Relaxed structures: P63/mmc Nb2GaC(0001) on 4H SiC(0001)A

4 cells of Nb2GaC(0001) on 4 of SiC(0001)A, with [1-210] along [11-20]; the film is strained by −1.7% and −1.7% in the plane and +1.5% along its normal. The learned potential PET-MAD placed the film on the substrate, for up to three pairs of terminations. DFT then relaxed up to 6 Å on each side of the interface, with the rest of the substrate held and the rest of the film rigid, and the same atoms of each slab alone.

The interface (48 C, 8 Ga, 16 Nb and 40 Si atoms), relaxed in r2SCAN+rVV10:
112
Lattice="6.1479 0 0 -3.074 5.3243 0 0 0 51.2" pbc="T T F"
Si 3.072 1.773 6.888
C 1.629 0.942 7.816
C 4.512 0.941 7.814
C 3.071 3.441 7.811
C -0.004 3.549 7.949
Si 3.071 5.324 8.16
Si -1.455 2.71 8.508
Si 1.448 2.712 8.507
Si -0.003 5.225 8.508
C 3.073 5.324 10.215
C 3.073 0.009 10.387
C 1.545 2.656 10.386
C 4.6 2.656 10.385
Si -0.001 1.761 10.952
Si 3.073 1.773 10.986
Si -1.55 4.443 10.953
Si 1.548 4.443 10.953
C 0 1.775 12.855
C 3.074 1.775 12.855
C -1.537 4.437 12.855
C 1.537 4.437 12.855
Si 0 0 13.478
Si 3.074 0 13.478
Si -1.537 2.662 13.478
Si 1.537 2.662 13.478
C 0 0 15.364
C 3.074 0 15.364
C -1.537 2.662 15.364
C 1.537 2.662 15.364
Si 1.537 0.887 15.995
Si 4.611 0.887 15.995
Si 0 3.549 15.995
Si 3.074 3.549 15.995
C 1.537 0.887 17.886
C 4.611 0.887 17.886
C 0 3.549 17.886
C 3.074 3.549 17.886
Si 0 0 18.51
Si 3.074 0 18.51
Si -1.537 2.662 18.51
Si 1.537 2.662 18.51
C 0 0 20.395
C 3.074 0 20.395
C -1.537 2.662 20.395
C 1.537 2.662 20.395
Si 0 1.775 21.026
Si 3.074 1.775 21.026
Si -1.537 4.437 21.026
Si 1.537 4.437 21.026
C 0 1.775 22.918
C 3.074 1.775 22.918
C -1.537 4.437 22.918
C 1.537 4.437 22.918
Si 0 0 23.541
Si 3.074 0 23.541
Si -1.537 2.662 23.541
Si 1.537 2.662 23.541
C 0 0 25.427
C 3.074 0 25.427
C -1.537 2.662 25.427
C 1.537 2.662 25.427
Si 1.537 0.887 26.078
Si 4.611 0.882 26.051
Si 0.005 3.552 26.051
Si 3.069 3.552 26.051
C 4.611 0.882 27.942
C 0.004 3.552 27.942
C 3.069 3.552 27.943
C 1.537 0.887 27.98
Si -1.537 2.662 28.495
Si 1.536 2.688 28.612
Si 0.023 5.311 28.612
Si 3.052 5.312 28.612
C -1.538 2.662 30.389
C 1.537 2.68 30.482
C 0.017 5.314 30.482
C 3.058 5.315 30.482
Si 0.021 1.762 30.86
Si 3.053 1.761 30.86
Si -1.536 4.462 30.86
Nb -1.536 2.661 32.846
Nb 1.538 2.688 32.805
Nb 0.024 5.31 32.807
Nb 3.052 5.31 32.805
C 1.54 0.885 34.044
C 4.611 0.874 34.1
C 0.011 3.555 34.1
C 3.062 3.556 34.098
Nb 0 1.774 35.319
Nb 3.073 1.775 35.318
Nb -1.538 4.437 35.319
Nb 1.536 4.437 35.33
Ga 3.071 0.002 37.516
Ga 6.145 0.002 37.516
Ga 1.534 2.664 37.516
Ga 4.608 2.664 37.516
Nb -0.003 1.775 39.704
Nb 3.071 1.775 39.704
Nb -1.54 4.438 39.704
Nb 1.534 4.438 39.704
C 1.533 0.887 40.959
C 4.607 0.887 40.959
C -0.004 3.549 40.959
C 3.07 3.549 40.959
Nb 3.071 0.001 42.202
Nb 6.145 0.001 42.202
Nb 1.534 2.663 42.202
Nb 4.608 2.663 42.202
Ga 0.001 1.779 44.338
Ga 3.075 1.779 44.338
Ga -1.536 4.441 44.338
Ga 1.538 4.441 44.338

The strained slab of P63/mmc Nb2GaC(0001) alone (8 C, 8 Ga and 16 Nb atoms), relaxed in r2SCAN+rVV10:
32
Lattice="6.1479 0 0 -3.074 5.3243 0 0 0 25.6" pbc="T T F"
Nb 1.538 2.659 7.053
Nb 4.612 2.659 7.053
Nb 0.001 5.321 7.053
Nb 3.075 5.321 7.053
C 1.539 0.883 8.238
C 4.613 0.883 8.238
C 0.002 3.545 8.238
C 3.076 3.545 8.238
Nb 0.004 1.769 9.503
Nb 3.079 1.769 9.503
Nb -1.532 4.431 9.503
Nb 1.542 4.431 9.503
Ga 3.07 0 11.701
Ga 6.144 0 11.701
Ga 1.533 2.662 11.701
Ga 4.607 2.662 11.701
Nb -0.005 1.774 13.889
Nb 3.069 1.774 13.889
Nb -1.542 4.436 13.889
Nb 1.532 4.436 13.889
C 1.532 0.885 15.144
C 4.606 0.885 15.144
C -0.005 3.547 15.144
C 3.069 3.547 15.144
Nb 1.532 2.661 16.387
Nb 4.607 2.661 16.387
Nb -0.004 5.324 16.387
Nb 3.069 5.324 16.387
Ga 0 1.777 18.523
Ga 3.074 1.777 18.523
Ga -1.537 4.439 18.523
Ga 1.537 4.439 18.523

The interface (48 C, 8 Ga, 16 Nb and 40 Si atoms), relaxed in r2SCAN+rVV10:
112
Lattice="6.1479 0 0 -3.074 5.3243 0 0 0 50.4" pbc="T T F"
C 1.532 0.915 6.63
C 0.015 3.538 6.64
C 3.045 3.537 6.635
Si 1.531 2.664 7.061
Si -1.545 2.845 7.136
Si -2.903 5.225 7.145
Si -0.171 5.233 7.137
C 3.09 0.01 9.045
C 6.129 0.01 9.046
C 4.609 2.639 9.046
C 1.536 2.662 9.051
Si 0.011 1.781 9.652
Si 3.061 1.78 9.653
Si -1.537 4.435 9.655
Si 1.536 4.423 9.652
C 0 1.775 11.548
C 3.074 1.775 11.548
C -1.537 4.437 11.548
C 1.537 4.437 11.548
Si 0 0 12.172
Si 3.074 0 12.172
Si -1.537 2.662 12.172
Si 1.537 2.662 12.172
C 0 0 14.057
C 3.074 0 14.057
C -1.537 2.662 14.057
C 1.537 2.662 14.057
Si 1.537 0.887 14.688
Si 4.611 0.887 14.688
Si 0 3.549 14.688
Si 3.074 3.549 14.688
C 1.537 0.887 16.58
C 4.611 0.887 16.58
C 0 3.549 16.58
C 3.074 3.549 16.58
Si 0 0 17.203
Si 3.074 0 17.203
Si -1.537 2.662 17.203
Si 1.537 2.662 17.203
C 0 0 19.089
C 3.074 0 19.089
C -1.537 2.662 19.089
C 1.537 2.662 19.089
Si 0 1.775 19.719
Si 3.074 1.775 19.719
Si -1.537 4.437 19.719
Si 1.537 4.437 19.719
C 0 1.775 21.611
C 3.074 1.775 21.611
C -1.537 4.437 21.611
C 1.537 4.437 21.611
Si 0 0 22.234
Si 3.074 0 22.234
Si -1.537 2.662 22.234
Si 1.537 2.662 22.234
C 0 0 24.12
C 3.074 0 24.12
C -1.537 2.662 24.12
C 1.537 2.662 24.12
Si 1.537 0.887 24.751
Si 4.611 0.887 24.751
Si 0 3.549 24.751
Si 3.074 3.549 24.751
C 3.073 3.55 26.613
C 1.543 0.884 26.66
C 4.605 0.885 26.66
C -0.001 3.556 26.66
Si 3.075 0 27.318
Si 1.554 2.673 27.252
Si 4.592 2.674 27.254
Si 3.073 5.305 27.252
C 1.557 2.675 29.124
C 4.585 2.678 29.128
C 3.073 5.301 29.124
C 3.075 0 29.277
Si -0.003 1.777 29.599
Si 3.07 1.805 29.881
Si -1.565 4.426 29.882
Si 1.565 4.421 29.876
C -0.001 1.776 31.354
Nb 3.076 0 32.407
Nb 1.541 2.664 32.433
Nb -3.072 5.321 32.433
Nb -1.528 2.658 32.452
C 1.55 0.881 33.667
C 4.609 0.886 33.671
C 3.078 3.548 33.714
C 0.001 3.553 33.671
Nb 0.011 1.77 34.907
Nb 3.079 1.765 34.914
Nb -1.525 4.439 34.914
Nb 1.533 4.44 34.911
Ga 0.002 0 37.112
Ga 3.076 0 37.112
Ga -1.535 2.662 37.112
Ga 1.539 2.662 37.112
Nb 0.002 1.774 39.3
Nb 3.076 1.774 39.3
Nb -1.535 4.436 39.3
Nb 1.539 4.436 39.3
C 1.538 0.886 40.555
C 4.612 0.886 40.555
C 0.001 3.548 40.555
C 3.075 3.548 40.555
Nb 0.002 -0.001 41.798
Nb 3.076 -0.001 41.798
Nb -1.535 2.662 41.798
Nb 1.539 2.662 41.798
Ga 0.006 1.777 43.934
Ga 3.08 1.777 43.934
Ga -1.531 4.439 43.934
Ga 1.543 4.439 43.934

The interface (48 C, 8 Ga, 16 Nb and 40 Si atoms), relaxed in r2SCAN+rVV10:
112
Lattice="6.1479 0 0 -3.074 5.3243 0 0 0 50.4" pbc="T T F"
C 0.018 0.01 6.62
C 3.049 0.013 6.626
C 1.536 2.64 6.629
Si 4.608 0.702 7.13
Si 1.532 0.888 7.057
Si 0.149 3.639 7.127
Si 2.921 3.638 7.125
C 1.536 0.887 9.044
C 4.61 0.903 9.039
C -0.016 3.542 9.038
C 3.088 3.54 9.038
Si 0.014 0.008 9.622
Si 3.058 0.009 9.624
Si 1.536 2.645 9.623
Si 4.611 2.661 9.632
C 0 0 11.522
C 3.074 0 11.522
C -1.537 2.662 11.522
C 1.537 2.662 11.522
Si 0 1.775 12.153
Si 3.074 1.775 12.153
Si -1.537 4.437 12.153
Si 1.537 4.437 12.153
C 0 1.775 14.045
C 3.074 1.775 14.045
C -1.537 4.437 14.045
C 1.537 4.437 14.045
Si 0 0 14.668
Si 3.074 0 14.668
Si -1.537 2.662 14.668
Si 1.537 2.662 14.668
C 0 0 16.554
C 3.074 0 16.554
C -1.537 2.662 16.554
C 1.537 2.662 16.554
Si 1.537 0.887 17.184
Si 4.611 0.887 17.184
Si 0 3.549 17.184
Si 3.074 3.549 17.184
C 1.537 0.887 19.076
C 4.611 0.887 19.076
C 0 3.549 19.076
C 3.074 3.549 19.076
Si 0 0 19.7
Si 3.074 0 19.7
Si -1.537 2.662 19.7
Si 1.537 2.662 19.7
C 0 0 21.585
C 3.074 0 21.585
C -1.537 2.662 21.585
C 1.537 2.662 21.585
Si 0 1.775 22.216
Si 3.074 1.775 22.216
Si -1.537 4.437 22.216
Si 1.537 4.437 22.216
C 0 1.775 24.108
C 3.074 1.775 24.108
C -1.537 4.437 24.108
C 1.537 4.437 24.108
Si 0 0 24.731
Si 3.074 0 24.731
Si -1.537 2.662 24.731
Si 1.537 2.662 24.731
C 3.082 0.005 26.619
C 6.14 0.005 26.618
C 1.536 2.663 26.629
C 4.61 2.653 26.619
Si 1.536 0.869 27.234
Si -0.019 3.56 27.236
Si 3.09 3.559 27.234
Si 4.611 0.887 27.286
C 1.535 0.864 29.113
C -0.027 3.565 29.116
C 3.093 3.563 29.113
C 4.611 0.887 29.252
Si 1.532 2.665 29.581
Si -1.542 2.69 29.866
Si -3.049 5.309 29.861
Si -0.027 5.315 29.866
C 1.534 2.664 31.337
Nb 1.536 0.889 32.421
Nb 4.61 0.889 32.404
Nb 0.009 3.545 32.439
Nb 3.073 3.55 32.42
C -0.003 1.776 33.661
C 3.082 1.771 33.658
C -1.535 4.437 33.698
C 1.535 4.44 33.661
Nb 3.083 0.003 34.902
Nb 6.142 0.004 34.9
Nb 1.545 2.659 34.898
Nb 4.614 2.654 34.902
Ga 1.536 0.889 37.101
Ga 4.61 0.889 37.101
Ga -0.001 3.551 37.101
Ga 3.073 3.551 37.101
Nb 3.073 0.001 39.288
Nb 6.147 0.001 39.288
Nb -1.538 2.663 39.288
Nb 1.536 2.663 39.288
C -0.001 1.775 40.544
C 3.073 1.775 40.544
C -1.538 4.437 40.544
C 1.536 4.437 40.544
Nb 1.536 0.888 41.787
Nb 4.61 0.888 41.787
Nb -0.001 3.551 41.787
Nb 3.073 3.551 41.787
Ga 0.004 0.004 43.922
Ga 3.078 0.004 43.922
Ga -1.533 2.666 43.922
Ga 1.541 2.666 43.922
